Relaxed point defects in RbCB4N3 (P63/mmc)

Each is one defect in a periodic cell, named by the atoms that it adds and removes. Nearby atoms may have rearranged, and its site needn't be the most stable one. Unless it was free, the lattice is the bulk crystal's, which may come from another functional.

One N vacancy (B32C8N23Rb8, net moment 1 μB), relaxed in r2SCAN:
71
Lattice="-10.2385 0 0 5.1193 -8.8668 0 0 0 11.2727" pbc="T T T"
N -3.844 -8.296 2.818
N -1.275 -8.296 2.818
N 1.272 -8.291 2.818
N 3.847 -8.291 2.818
B -5.117 -7.562 2.818
B -2.56 -7.605 2.818
B -0.002 -7.562 2.818
B 2.56 -7.555 2.818
C -5.05 -6.087 2.818
C -0.069 -6.087 2.818
N 2.56 -6.074 2.818
B -6.368 -5.349 2.818
B -3.755 -5.346 2.818
B -1.365 -5.346 2.818
B 1.249 -5.349 2.818
N -6.391 -3.876 2.818
N -3.805 -3.873 2.818
N -1.314 -3.873 2.818
N 1.272 -3.876 2.818
B -7.679 -3.138 2.818
B -5.108 -3.133 2.818
B -2.56 -3.101 2.818
B -0.011 -3.133 2.818
C -7.679 -1.658 2.818
N -5.115 -1.647 2.818
C -2.56 -1.632 2.818
N -0.004 -1.647 2.818
B -8.961 -0.921 2.818
B -6.396 -0.921 2.818
B -3.842 -0.901 2.818
B -1.277 -0.901 2.818
Rb -5.027 -8.706 5.647
Rb -0.093 -8.706 5.647
Rb -7.679 -4.408 5.655
Rb -2.56 -4.219 5.665
B -3.838 -7.995 8.455
B -1.281 -7.995 8.455
B 1.279 -7.996 8.455
B 3.84 -7.996 8.455
N -5.118 -7.261 8.455
C -2.56 -7.256 8.455
N -0.001 -7.261 8.455
C 2.56 -7.257 8.455
B -5.118 -5.779 8.455
B -2.56 -5.778 8.455
B -0.002 -5.779 8.455
B 2.56 -5.78 8.455
N -6.403 -5.038 8.455
N -3.835 -5.037 8.455
N -1.284 -5.037 8.455
N 1.284 -5.038 8.455
B -6.399 -3.562 8.455
B -3.84 -3.561 8.455
B -1.279 -3.561 8.455
B 1.28 -3.562 8.455
N -7.679 -2.829 8.455
C -5.119 -2.823 8.455
N -2.56 -2.827 8.455
C 0 -2.823 8.455
B -7.679 -1.346 8.455
B -5.119 -1.345 8.455
B -2.56 -1.344 8.455
B -0.001 -1.345 8.455
N -8.962 -0.604 8.455
N -6.395 -0.604 8.455
N -3.844 -0.603 8.455
N -1.275 -0.603 8.455
Rb -2.56 -4.219 11.244
Rb -5.027 -8.706 11.262
Rb -0.093 -8.706 11.262
Rb -7.679 -4.408 11.254
